Relaxed structures from a DFT study of Sc on Si's site at the coherent twin boundary on (111) in Si (Fd-3m)

They can include metastable forms, forms that only their symmetry keeps from distorting, and reference structures, such as a clean host or a free molecule. Many lattices were held, and may come from another functional. Learned potentials proposed many of the starting structures, and made any amorphous part.

A periodic cell with the fault and a point defect at one site (1 Sc and 287 Si atoms, charge -1), relaxed in r2SCAN:
288
Lattice="11.54 -6.6626 0 0 13.3252 0 0 0 37.7229" pbc="T T T"
Si 5.758 -3.324 2.315
Si 9.617 -3.333 2.331
Si 0.002 -0.001 2.342
Si 3.849 0 2.331
Si 7.696 -0.001 2.336
Si 1.927 3.329 2.331
Si 5.787 3.338 2.314
Si 9.62 3.329 2.331
Si 0.002 6.644 2.314
Si 3.849 6.661 2.337
Si 7.695 6.663 2.331
Si 1.924 9.991 2.331
Si 7.676 -4.432 3.087
Si 1.928 -1.113 3.124
Si 5.77 -1.11 3.12
Si 9.619 -1.115 3.119
Si 0.002 2.222 3.124
Si 3.869 2.231 3.087
Si 7.699 2.221 3.12
Si 1.926 5.548 3.119
Si 9.617 5.55 3.124
Si 5.775 5.552 3.119
Si 0.002 8.86 3.087
Si 3.846 8.883 3.12
Si 7.677 -4.433 5.43
Si 3.867 2.23 5.43
Si 0.002 8.86 5.43
Si 1.925 -1.112 5.481
Si 5.772 -1.111 5.478
Si 9.619 -1.113 5.477
Si 0.002 2.219 5.48
Si 7.697 2.219 5.477
Si 1.927 5.55 5.477
Si 5.773 5.551 5.477
Si 9.619 5.551 5.481
Si 3.848 8.882 5.478
Si 9.584 -5.533 6.218
Si 1.961 1.13 6.218
Si 0.002 11.061 6.217
Si 3.849 -2.222 6.266
Si 7.694 -2.224 6.26
Si 5.772 1.112 6.26
Si 9.622 1.108 6.26
Si 0.003 4.44 6.266
Si 3.851 4.439 6.26
Si 7.696 4.44 6.265
Si 1.923 7.77 6.26
Si 5.773 7.774 6.259
Si 9.439 -5.45 8.532
Si 2.105 1.213 8.531
Si 0.002 10.896 8.531
Si 3.843 -2.22 8.622
Si 7.675 -2.195 8.62
Si 5.804 1.113 8.62
Si 9.607 1.079 8.62
Si 0.002 4.434 8.622
Si 7.7 4.443 8.622
Si 3.869 4.466 8.62
Si 1.938 7.74 8.62
Si 5.739 7.776 8.62
Si 5.768 -3.33 9.401
Si 9.584 -3.299 9.397
Si 3.894 0.012 9.397
Si 7.695 -0.001 9.405
Si 5.775 3.332 9.401
Si 9.607 3.284 9.397
Si 1.96 3.363 9.397
Si 0.002 6.657 9.401
Si 3.849 6.661 9.405
Si 7.649 6.674 9.397
Si 1.937 9.946 9.397
Sc 0.002 -0.002 9.453
Si 5.771 -3.332 11.778
Si 9.613 -3.339 11.777
Si 3.844 0.007 11.777
Si 7.695 -0.001 11.781
Si 1.93 3.323 11.777
Si 5.773 3.331 11.778
Si 9.626 3.329 11.777
Si 0.002 6.66 11.778
Si 3.848 6.661 11.781
Si 7.698 6.669 11.777
Si 1.917 9.992 11.777
Si 0.001 -0.001 12.05
Si 9.594 -5.539 12.627
Si 3.845 -2.22 12.559
Si 7.695 -2.224 12.569
Si 1.948 1.123 12.627
Si 5.769 1.11 12.569
Si 9.619 1.111 12.569
Si 0.001 4.437 12.559
Si 3.848 4.439 12.569
Si 7.698 4.443 12.559
Si 1.923 7.774 12.569
Si 5.772 7.772 12.569
Si 0.001 11.076 12.626
Si 3.845 -2.22 14.917
Si 7.69 -2.222 14.926
Si 5.773 1.114 14.926
Si 9.62 1.107 14.927
Si 0.001 4.438 14.917
Si 3.852 4.441 14.927
Si 7.698 4.443 14.917
Si 1.922 7.769 14.926
Si 5.769 7.776 14.926
Si 9.585 -5.534 14.962
Si 1.956 1.128 14.963
Si 0.001 11.067 14.963
Si 7.673 -4.43 15.744
Si 1.923 -1.11 15.709
Si 5.768 -1.109 15.706
Si 9.617 -1.114 15.706
Si 0 2.22 15.709
Si 3.868 2.232 15.744
Si 7.697 2.222 15.706
Si 1.924 5.548 15.706
Si 5.774 5.554 15.705
Si 9.618 5.553 15.709
Si 0.001 8.86 15.744
Si 3.844 8.884 15.706
Si 7.68 -4.434 18.089
Si 1.926 -1.111 18.064
Si 5.769 -1.109 18.063
Si 9.618 -1.112 18.063
Si 0.001 2.223 18.063
Si 3.861 2.229 18.089
Si 7.696 2.223 18.063
Si 1.924 5.55 18.063
Si 5.773 5.553 18.063
Si 9.616 5.551 18.064
Si 0.001 8.868 18.089
Si 3.845 8.885 18.063
Si 0 0 18.846
Si 7.694 0 18.846
Si 3.847 6.663 18.846
Si 5.76 -3.325 18.863
Si 9.616 -3.331 18.853
Si 3.848 0.001 18.853
Si 1.924 3.332 18.853
Si 5.781 3.338 18.863
Si 9.617 3.331 18.853
Si 0 6.651 18.863
Si 7.693 6.663 18.853
Si 1.923 9.993 18.853
Si 5.764 -3.328 21.214
Si 9.617 -3.33 21.206
Si 0 0 21.201
Si 3.847 0 21.207
Si 7.694 0 21.202
Si 1.923 3.332 21.207
Si 5.776 3.335 21.214
Si 9.616 3.332 21.207
Si 0 6.656 21.214
Si 3.847 6.663 21.202
Si 7.693 6.662 21.206
Si 1.924 9.994 21.207
Si 9.617 -5.552 21.988
Si 3.843 -2.219 21.997
Si 7.693 -2.22 21.989
Si 1.923 1.11 21.989
Si 5.771 1.111 21.989
Si 9.616 1.109 21.99
Si 0 4.438 21.997
Si 3.847 4.443 21.989
Si 7.697 4.444 21.997
Si 1.924 7.772 21.99
Si 5.769 7.773 21.989
Si 0 11.105 21.989
Si 9.617 -5.552 24.343
Si 3.845 -2.219 24.348
Si 7.693 -2.22 24.343
Si 1.923 1.111 24.343
Si 5.771 1.111 24.343
Si 9.616 1.11 24.343
Si 0 4.44 24.348
Si 3.847 4.443 24.343
Si 7.695 4.443 24.348
Si 1.924 7.773 24.343
Si 5.769 7.773 24.343
Si 0 11.105 24.343
Si 7.693 -4.442 25.126
Si 1.922 -1.109 25.129
Si 5.77 -1.11 25.128
Si 9.616 -1.11 25.128
Si 0 2.22 25.129
Si 3.847 2.221 25.126
Si 7.693 2.221 25.128
Si 1.923 5.552 25.128
Si 5.77 5.553 25.128
Si 9.618 5.553 25.129
Si 0 8.884 25.126
Si 3.846 8.884 25.128
Si 7.694 -4.441 27.478
Si 1.923 -1.11 27.48
Si 5.77 -1.11 27.479
Si 9.617 -1.11 27.479
Si 0 2.221 27.48
Si 3.847 2.221 27.478
Si 7.694 2.221 27.479
Si 1.924 5.552 27.479
Si 5.77 5.553 27.479
Si 9.618 5.553 27.48
Si 0 8.884 27.478
Si 3.847 8.884 27.479
Si 5.77 -3.331 28.267
Si 9.617 -3.331 28.266
Si 0 0 28.267
Si 3.847 0 28.266
Si 7.694 0 28.266
Si 1.924 3.331 28.266
Si 5.77 3.331 28.267
Si 9.617 3.331 28.266
Si 0 6.663 28.266
Si 3.847 6.663 28.266
Si 7.694 6.663 28.266
Si 1.923 9.994 28.266
Si 5.771 -3.332 30.639
Si 9.617 -3.332 30.639
Si 0.001 0 30.637
Si 3.847 0 30.639
Si 7.694 0 30.638
Si 1.924 3.331 30.639
Si 5.771 3.331 30.639
Si 9.618 3.331 30.639
Si 0.001 6.663 30.639
Si 3.847 6.663 30.638
Si 7.694 6.663 30.639
Si 1.924 9.994 30.639
Si 7.695 -4.442 31.428
Si 1.923 -1.11 31.425
Si 5.771 -1.11 31.426
Si 9.617 -1.11 31.425
Si 0.001 2.219 31.425
Si 3.848 2.221 31.428
Si 7.695 2.22 31.426
Si 1.925 5.552 31.426
Si 5.771 5.552 31.426
Si 9.619 5.553 31.425
Si 0.001 8.883 31.427
Si 3.848 8.883 31.426
Si 7.695 -4.443 33.78
Si 1.923 -1.11 33.776
Si 5.771 -1.111 33.777
Si 9.618 -1.112 33.777
Si 0.001 2.217 33.776
Si 3.848 2.22 33.78
Si 7.695 2.22 33.777
Si 1.925 5.551 33.777
Si 5.771 5.552 33.777
Si 9.62 5.552 33.776
Si 0.001 8.883 33.78
Si 3.848 8.882 33.777
Si 9.619 -5.553 34.564
Si 3.846 -2.22 34.555
Si 7.695 -2.221 34.562
Si 1.925 1.109 34.564
Si 5.772 1.109 34.562
Si 9.618 1.109 34.562
Si 0.002 4.438 34.555
Si 3.848 4.442 34.562
Si 7.698 4.442 34.555
Si 1.926 7.772 34.562
Si 5.771 7.772 34.562
Si 0.002 11.104 34.564
Si 9.62 -5.554 36.919
Si 3.844 -2.219 36.906
Si 7.695 -2.222 36.916
Si 1.925 1.109 36.918
Si 5.773 1.11 36.916
Si 9.619 1.108 36.916
Si 0.002 4.435 36.905
Si 3.85 4.441 36.916
Si 7.7 4.443 36.905
Si 1.925 7.77 36.916
Si 5.771 7.772 36.916
Si 0.002 11.104 36.918
Si 5.764 -3.328 37.688
Si 9.62 -3.332 37.699
Si 0.003 -0.001 37.708
Si 3.849 -0.002 37.7
Si 7.696 -0.001 37.704
Si 1.925 3.331 37.699
Si 5.781 3.335 37.688
Si 9.618 3.33 37.7
Si 0.002 6.651 37.688
Si 3.849 6.661 37.704
Si 7.695 6.66 37.7
Si 1.927 9.993 37.7

A periodic cell with the fault and a point defect at one site (1 Sc and 287 Si atoms, charge -1), relaxed in r2SCAN:
288
Lattice="11.54 -6.6626 0 0 13.3252 0 0 0 37.7229" pbc="T T T"
Si 9.623 -3.337 0.004
Si 0.003 0 0.007
Si 3.843 0 0.007
Si 1.923 3.325 0.007
Si 5.763 3.325 0.004
Si 1.923 10 0.004
Si 5.768 -3.331 2.343
Si 7.689 -0.003 2.343
Si 9.617 3.332 2.343
Si 0.001 6.657 2.343
Si 3.844 6.657 2.343
Si 7.696 6.66 2.343
Si 9.633 -3.344 2.364
Si 0.009 0.003 2.368
Si 3.836 0.003 2.368
Si 1.923 3.317 2.368
Si 5.752 3.319 2.364
Si 1.922 10.011 2.364
Si 7.693 -4.442 3.121
Si 5.766 -1.111 3.133
Si 9.614 -1.114 3.121
Si 7.693 2.221 3.121
Si 1.923 5.545 3.133
Si 5.772 5.549 3.121
Si 9.62 5.552 3.133
Si 0.001 8.879 3.121
Si 3.844 8.879 3.121
Si 1.923 -1.1 3.193
Si 0.011 2.212 3.193
Si 3.835 2.212 3.193
Si 5.768 -1.112 5.489
Si 9.617 -1.114 5.472
Si 7.691 2.218 5.473
Si 1.922 5.548 5.489
Si 5.767 5.549 5.472
Si 9.617 5.551 5.489
Si -0.001 8.883 5.472
Si 3.846 8.883 5.472
Si 7.694 8.88 5.472
Si 1.923 -1.024 5.565
Si 0.076 2.174 5.565
Si 3.769 2.174 5.565
Si 9.621 -5.545 6.252
Si 7.695 -2.224 6.257
Si 11.533 -2.232 6.252
Si 5.764 1.118 6.252
Si 9.616 1.108 6.252
Si 3.852 4.43 6.252
Si 7.69 4.438 6.258
Si 1.923 7.774 6.257
Si 5.77 7.771 6.252
Si 0.01 11.102 6.252
Si 3.835 11.101 6.252
Si 1.923 1.108 6.637
Si 7.695 -2.224 8.612
Si 11.482 -2.135 8.597
Si 5.873 1.115 8.597
Si 9.616 1.109 8.602
Si 11.492 4.347 8.597
Si 7.691 4.439 8.612
Si 3.903 4.527 8.597
Si 1.923 7.774 8.612
Si 5.769 7.771 8.602
Si 9.512 7.778 8.597
Si 3.893 11.01 8.597
Si 9.616 -3.332 9.397
Si 4.128 -0.163 9.371
Si 7.748 -0.012 9.395
Si 11.52 0.052 9.395
Si 5.77 3.331 9.397
Si 9.58 3.287 9.395
Si 1.923 3.654 9.37
Si 11.256 6.498 9.373
Si 3.865 6.714 9.395
Si 7.638 6.651 9.395
Si 5.806 9.949 9.395
Si 1.923 9.993 9.397
Sc 1.922 1.108 9.524
Si 3.909 -0.036 11.716
Si 1.923 3.403 11.716
Si 11.477 6.627 11.717
Si 9.613 -3.329 11.769
Si 7.699 0.001 11.765
Si 11.536 0.005 11.765
Si 5.773 3.334 11.769
Si 9.614 3.326 11.765
Si 3.85 6.668 11.765
Si 7.687 6.664 11.765
Si 1.923 9.99 11.769
Si 5.772 9.988 11.765
Si 1.923 1.111 12.462
Si 9.61 -5.548 12.556
Si 7.69 -2.219 12.557
Si 11.533 -2.217 12.556
Si 5.776 1.114 12.556
Si 9.616 1.111 12.563
Si 3.853 4.446 12.556
Si 7.696 4.444 12.557
Si 1.923 7.769 12.557
Si 5.77 7.773 12.563
Si 0 11.097 12.556
Si 3.846 11.097 12.556
Si 1.924 1.112 14.847
Si 9.611 -5.549 14.907
Si 7.693 -2.22 14.91
Si 11.536 -2.215 14.906
Si 5.776 1.113 14.906
Si 9.617 1.112 14.914
Si 3.851 4.448 14.906
Si 7.694 4.443 14.91
Si 11.538 4.437 14.906
Si 1.924 7.774 14.91
Si 5.77 7.774 14.914
Si 3.849 11.1 14.906
Si 7.691 -4.439 15.699
Si 1.923 -1.105 15.67
Si 5.769 -1.109 15.692
Si 9.614 -1.108 15.699
Si 0.004 2.22 15.67
Si 3.843 2.22 15.67
Si 7.695 2.224 15.699
Si 1.923 5.553 15.692
Si 5.772 5.555 15.699
Si 9.617 5.554 15.692
Si 0 8.882 15.699
Si 3.846 8.882 15.699
Si 1.924 -1.101 18.033
Si 5.77 -1.108 18.048
Si 0.007 2.219 18.033
Si 3.841 2.219 18.033
Si 1.924 5.554 18.048
Si 9.618 5.555 18.048
Si 7.693 -4.439 18.053
Si 9.617 -1.108 18.053
Si 7.695 2.224 18.053
Si 5.771 5.555 18.053
Si 0.001 8.885 18.053
Si 3.847 8.885 18.053
Si 5.77 -3.328 18.839
Si 9.622 -3.332 18.829
Si 0.002 0.003 18.831
Si 3.846 0.003 18.831
Si 7.693 0.002 18.838
Si 1.924 3.332 18.832
Si 5.765 3.331 18.829
Si 9.617 3.335 18.838
Si 0.001 6.664 18.839
Si 3.846 6.664 18.838
Si 7.695 6.665 18.838
Si 1.924 10.002 18.829
Si 5.771 -3.328 21.194
Si 9.621 -3.331 21.188
Si 0.002 0.003 21.189
Si 3.846 0.003 21.189
Si 7.694 0.002 21.194
Si 1.924 3.333 21.189
Si 5.767 3.332 21.188
Si 9.618 3.335 21.194
Si 0.001 6.665 21.194
Si 3.847 6.665 21.194
Si 7.695 6.665 21.194
Si 1.924 10.001 21.188
Si 9.619 -5.55 21.979
Si 3.847 -2.217 21.979
Si 7.696 -2.22 21.977
Si 1.924 1.113 21.979
Si 5.769 1.113 21.979
Si 9.617 1.113 21.98
Si 0.002 4.443 21.979
Si 3.846 4.443 21.979
Si 7.691 4.443 21.977
Si 1.924 7.779 21.977
Si 5.771 7.776 21.98
Si 0.001 11.108 21.979
Si 9.618 -5.55 24.336
Si 3.847 -2.218 24.336
Si 7.696 -2.219 24.334
Si 1.924 1.113 24.336
Si 5.77 1.113 24.336
Si 9.617 1.113 24.336
Si 0.001 4.444 24.336
Si 3.847 4.444 24.336
Si 7.693 4.443 24.334
Si 1.924 7.777 24.334
Si 5.771 7.776 24.336
Si 0.001 11.108 24.336
Si 7.694 -4.44 25.123
Si 1.924 -1.108 25.123
Si 5.771 -1.109 25.121
Si 9.618 -1.108 25.123
Si 0.001 2.223 25.123
Si 3.847 2.223 25.123
Si 7.693 2.223 25.123
Si 1.924 5.556 25.121
Si 5.77 5.554 25.123
Si 9.616 5.554 25.121
Si 0 8.886 25.123
Si 3.847 8.886 25.122
Si 7.694 -4.44 27.477
Si 1.924 -1.108 27.478
Si 5.771 -1.109 27.476
Si 9.618 -1.109 27.477
Si 0.001 2.222 27.478
Si 3.847 2.223 27.478
Si 7.694 2.222 27.477
Si 1.924 5.555 27.476
Si 5.77 5.554 27.477
Si 9.617 5.554 27.476
Si 0.001 8.886 27.477
Si 3.848 8.886 27.477
Si 5.771 -3.33 28.268
Si 9.617 -3.33 28.268
Si 0 0.001 28.268
Si 3.848 0.001 28.267
Si 7.694 0.001 28.268
Si 1.924 3.334 28.268
Si 5.77 3.333 28.268
Si 9.617 3.333 28.268
Si 0.001 6.664 28.268
Si 3.847 6.665 28.268
Si 7.694 6.664 28.268
Si 1.924 9.996 28.268
Si 5.771 -3.331 30.644
Si 9.617 -3.331 30.643
Si -0.001 0 30.643
Si 3.847 0 30.643
Si 7.694 0 30.643
Si 1.923 3.332 30.643
Si 5.77 3.331 30.643
Si 9.616 3.332 30.643
Si 0 6.663 30.644
Si 3.846 6.663 30.643
Si 7.693 6.662 30.643
Si 1.923 9.995 30.643
Si 7.694 -4.442 31.434
Si 1.924 -1.11 31.433
Si 5.771 -1.11 31.435
Si 9.617 -1.111 31.434
Si 0.001 2.221 31.433
Si 3.846 2.221 31.433
Si 7.693 2.221 31.434
Si 1.924 5.553 31.435
Si 5.77 5.552 31.434
Si 9.616 5.552 31.435
Si 0 8.885 31.434
Si 3.847 8.884 31.434
Si 1.923 -1.11 33.787
Si 5.771 -1.112 33.79
Si 9.618 -1.112 33.789
Si 0 2.219 33.787
Si 3.845 2.219 33.788
Si 7.691 2.219 33.789
Si 1.923 5.552 33.79
Si 5.768 5.55 33.789
Si 9.615 5.55 33.79
Si -0.001 8.884 33.789
Si 3.846 8.884 33.789
Si 7.694 8.881 33.789
Si 9.618 -5.554 34.576
Si 3.846 -2.22 34.576
Si 7.695 -2.224 34.576
Si 1.923 1.109 34.577
Si 5.768 1.109 34.576
Si 9.616 1.109 34.573
Si 0.001 4.439 34.576
Si 3.845 4.439 34.576
Si 7.69 4.439 34.577
Si 1.923 7.775 34.576
Si 5.77 7.772 34.573
Si 0 11.105 34.576
Si 9.621 -5.555 36.933
Si 3.844 -2.218 36.933
Si 7.698 -2.226 36.934
Si 1.923 1.108 36.934
Si 5.764 1.107 36.933
Si 9.616 1.108 36.929
Si 0.003 4.436 36.933
Si 3.843 4.436 36.933
Si 7.687 4.436 36.934
Si 1.923 7.777 36.934
Si 5.769 7.771 36.929
Si 0.001 11.107 36.933
Si 5.769 -3.332 37.712
Si 7.691 -0.003 37.712
Si 9.617 3.331 37.712
Si 0.001 6.659 37.712
Si 3.845 6.659 37.712
Si 7.694 6.66 37.712

A periodic cell with the fault and a point defect at one site (1 Sc and 287 Si atoms, charge -1), relaxed in r2SCAN:
288
Lattice="11.54 -6.6626 0 0 13.3252 0 0 0 37.7229" pbc="T T T"
Si 5.766 -3.33 2.34
Si 9.602 -3.323 2.312
Si 0 0.002 2.342
Si 3.844 0.002 2.342
Si 7.69 0.002 2.34
Si 11.538 -0.001 2.34
Si 1.922 3.331 2.342
Si 5.782 3.34 2.312
Si 9.617 3.333 2.34
Si 3.845 6.662 2.34
Si 7.693 6.665 2.34
Si 1.922 9.98 2.312
Si 7.692 -4.438 3.12
Si 11.515 -4.427 3.102
Si 5.768 -1.109 3.128
Si 9.613 -1.111 3.12
Si 3.869 2.236 3.102
Si 7.692 2.225 3.12
Si 1.922 5.552 3.128
Si 5.771 5.552 3.12
Si 9.616 5.554 3.128
Si 0.001 8.883 3.12
Si 3.843 8.883 3.12
Si 1.922 12.188 3.102
Si 11.529 -4.436 5.444
Si 3.852 2.226 5.444
Si 1.921 12.206 5.444
Si 7.695 -4.443 5.478
Si 5.769 -1.11 5.487
Si 9.617 -1.112 5.478
Si 7.686 2.22 5.478
Si 11.538 2.226 5.478
Si 1.92 5.555 5.486
Si 5.764 5.55 5.478
Si 9.612 5.552 5.486
Si 3.843 8.889 5.478
Si 1.921 1.111 6.108
Si 9.618 -5.551 6.266
Si 3.842 -2.217 6.267
Si 7.695 -2.222 6.267
Si 11.539 -2.224 6.266
Si 5.764 1.112 6.267
Si 9.614 1.111 6.255
Si 3.842 4.439 6.266
Si 7.687 4.441 6.267
Si 1.921 7.779 6.267
Si 5.767 7.774 6.255
Si 0 11.109 6.266
Si 7.693 -2.222 8.625
Si 11.512 -2.165 8.625
Si 5.826 1.105 8.626
Si 9.614 1.112 8.608
Si 7.686 4.44 8.625
Si 11.502 4.396 8.625
Si 3.867 4.496 8.626
Si 1.92 7.778 8.625
Si 5.767 7.773 8.608
Si 9.555 7.767 8.625
Si 3.879 11.057 8.626
Sc 1.923 1.115 8.735
Si 9.617 -3.333 9.411
Si 7.731 -0.002 9.398
Si 11.519 0.038 9.399
Si 5.763 3.33 9.412
Si 9.591 3.299 9.399
Si 3.861 6.7 9.398
Si 7.65 6.66 9.399
Si 1.92 9.999 9.411
Si 5.79 9.96 9.399
Si 4.072 -0.131 9.495
Si 1.919 3.598 9.495
Si 11.311 6.533 9.494
Si 9.617 -3.333 11.788
Si 3.878 -0.02 11.815
Si 7.694 0.001 11.775
Si 11.534 0.003 11.776
Si 5.763 3.33 11.789
Si 9.612 3.328 11.776
Si 1.92 3.371 11.815
Si 11.503 6.643 11.815
Si 3.845 6.666 11.775
Si 7.686 6.664 11.775
Si 1.92 9.998 11.788
Si 5.768 9.991 11.775
Si 1.92 1.11 12.539
Si 7.69 -2.221 12.567
Si 11.529 -2.211 12.59
Si 5.779 1.112 12.59
Si 9.613 1.111 12.571
Si 7.689 4.442 12.566
Si 11.532 4.431 12.59
Si 3.851 4.452 12.59
Si 1.919 7.774 12.566
Si 5.766 7.773 12.57
Si 9.601 7.775 12.59
Si 3.848 11.093 12.591
Si 7.689 -2.219 14.923
Si 11.528 -2.215 14.937
Si 1.921 1.111 14.902
Si 5.777 1.116 14.937
Si 9.614 1.111 14.926
Si 3.853 4.448 14.937
Si 7.692 4.443 14.923
Si 11.537 4.432 14.937
Si 1.92 7.771 14.923
Si 5.767 7.774 14.926
Si 9.604 7.779 14.937
Si 3.845 11.094 14.937
Si 7.684 -4.437 15.718
Si 1.921 -1.108 15.704
Si 5.767 -1.11 15.712
Si 9.607 -1.107 15.718
Si -0.001 2.22 15.704
Si 3.842 2.22 15.704
Si 7.697 2.226 15.718
Si 11.538 2.214 15.718
Si 1.92 5.552 15.711
Si 5.774 5.556 15.718
Si 9.614 5.553 15.711
Si 3.843 8.876 15.718
Si 7.687 -4.439 18.07
Si 11.539 -4.442 18.06
Si 1.921 -1.109 18.06
Si 5.768 -1.11 18.066
Si 9.611 -1.108 18.07
Si 3.843 2.221 18.06
Si 7.695 2.224 18.07
Si 11.538 2.217 18.07
Si 1.921 5.553 18.066
Si 5.772 5.555 18.07
Si 9.614 5.552 18.066
Si 3.844 8.88 18.07
Si 11.538 -6.662 18.848
Si 9.615 -3.331 18.849
Si 3.844 0.001 18.848
Si 1.921 3.331 18.848
Si 5.767 3.331 18.848
Si 1.921 9.995 18.848
Si 7.689 0.002 18.854
Si 11.537 -0.002 18.854
Si 9.617 3.333 18.854
Si 3.845 6.66 18.854
Si 7.693 6.665 18.854
Si 5.765 9.995 18.854
Si 5.768 -3.33 21.207
Si 9.616 -3.331 21.203
Si -0.001 0.001 21.203
Si 3.845 0.001 21.203
Si 7.691 0.001 21.207
Si 11.539 -0.001 21.207
Si 1.922 3.332 21.203
Si 5.768 3.332 21.203
Si 9.617 3.332 21.207
Si 3.846 6.662 21.207
Si 7.693 6.664 21.207
Si 1.922 9.995 21.203
Si 9.616 -5.551 21.99
Si 3.844 -2.22 21.99
Si 7.692 -2.221 21.989
Si 1.922 1.111 21.988
Si 5.767 1.111 21.99
Si 9.615 1.111 21.991
Si -0.001 4.441 21.99
Si 3.845 4.441 21.99
Si 7.692 4.442 21.989
Si 1.922 7.774 21.989
Si 5.769 7.773 21.991
Si 0 11.106 21.99
Si 9.617 -5.551 24.344
Si 3.846 -2.22 24.343
Si 7.693 -2.22 24.343
Si 1.923 1.111 24.342
Si 5.769 1.112 24.343
Si 9.616 1.111 24.344
Si 0 4.442 24.344
Si 3.846 4.442 24.343
Si 7.692 4.442 24.343
Si 1.923 7.774 24.343
Si 5.769 7.774 24.344
Si 0 11.106 24.343
Si 7.693 -4.441 25.128
Si 1.923 -1.109 25.128
Si 5.769 -1.11 25.127
Si 9.616 -1.11 25.128
Si 0 2.221 25.128
Si 3.846 2.222 25.128
Si 7.692 2.222 25.128
Si 1.923 5.553 25.127
Si 5.769 5.553 25.128
Si 9.616 5.553 25.127
Si -0.001 8.885 25.128
Si 3.846 8.885 25.128
Si 7.694 -4.44 27.479
Si 1.924 -1.109 27.479
Si 5.77 -1.109 27.479
Si 9.617 -1.109 27.479
Si 0 2.222 27.479
Si 3.847 2.222 27.479
Si 7.693 2.222 27.479
Si 1.924 5.553 27.479
Si 5.77 5.553 27.479
Si 9.617 5.553 27.479
Si 0 8.885 27.479
Si 3.847 8.885 27.479
Si 5.77 -3.33 28.267
Si 9.617 -3.33 28.268
Si 0.001 0.001 28.267
Si 3.847 0.001 28.266
Si 7.694 0.001 28.267
Si 1.924 3.332 28.266
Si 5.77 3.332 28.268
Si 9.617 3.332 28.267
Si 0 6.664 28.267
Si 3.847 6.664 28.267
Si 7.693 6.664 28.267
Si 1.923 9.995 28.268
Si 5.771 -3.33 30.64
Si 9.617 -3.33 30.641
Si 0.001 0.002 30.639
Si 3.846 0.002 30.639
Si 7.694 0.001 30.639
Si 1.924 3.331 30.639
Si 5.77 3.332 30.642
Si 9.617 3.332 30.64
Si 0 6.664 30.64
Si 3.847 6.664 30.64
Si 7.694 6.664 30.64
Si 1.924 9.995 30.641
Si 7.694 -4.441 31.429
Si 1.924 -1.109 31.429
Si 5.77 -1.108 31.424
Si 9.617 -1.109 31.428
Si 0.001 2.222 31.429
Si 3.847 2.222 31.429
Si 7.694 2.222 31.429
Si 1.924 5.552 31.425
Si 5.771 5.554 31.429
Si 9.619 5.554 31.425
Si 0 8.885 31.429
Si 3.848 8.885 31.429
Si 7.693 -4.441 33.781
Si 1.923 -1.109 33.782
Si 5.768 -1.108 33.775
Si 9.617 -1.109 33.781
Si 0.001 2.222 33.782
Si 3.846 2.222 33.782
Si 7.694 2.222 33.781
Si 1.924 5.551 33.775
Si 5.771 5.554 33.781
Si 9.619 5.555 33.775
Si 0 8.884 33.781
Si 3.847 8.884 33.781
Si 9.617 -5.552 34.564
Si 3.848 -2.219 34.564
Si 7.69 -2.217 34.559
Si 1.924 1.112 34.569
Si 5.77 1.111 34.564
Si 9.617 1.112 34.567
Si 0.001 4.443 34.564
Si 3.846 4.443 34.564
Si 7.698 4.445 34.559
Si 1.924 7.77 34.559
Si 5.77 7.774 34.567
Si 0 11.106 34.564
Si 9.616 -5.551 36.918
Si 3.846 -2.22 36.918
Si 7.686 -2.216 36.91
Si 1.923 1.112 36.925
Si 5.769 1.111 36.918
Si 9.616 1.111 36.922
Si 0 4.443 36.918
Si 3.846 4.443 36.918
Si 7.7 4.447 36.911
Si 1.923 7.766 36.91
Si 5.77 7.774 36.922
Si -0.001 11.106 36.918
Si 11.539 -6.662 37.709
Si 5.769 -3.329 37.706
Si 9.607 -3.325 37.687
Si 3.847 0.001 37.709
Si 7.692 0.002 37.706
Si 1.923 3.334 37.709
Si 5.779 3.338 37.687
Si 9.617 3.333 37.706
Si 0 6.662 37.706
Si 3.846 6.662 37.706
Si 7.694 6.664 37.706
Si 1.923 9.985 37.687
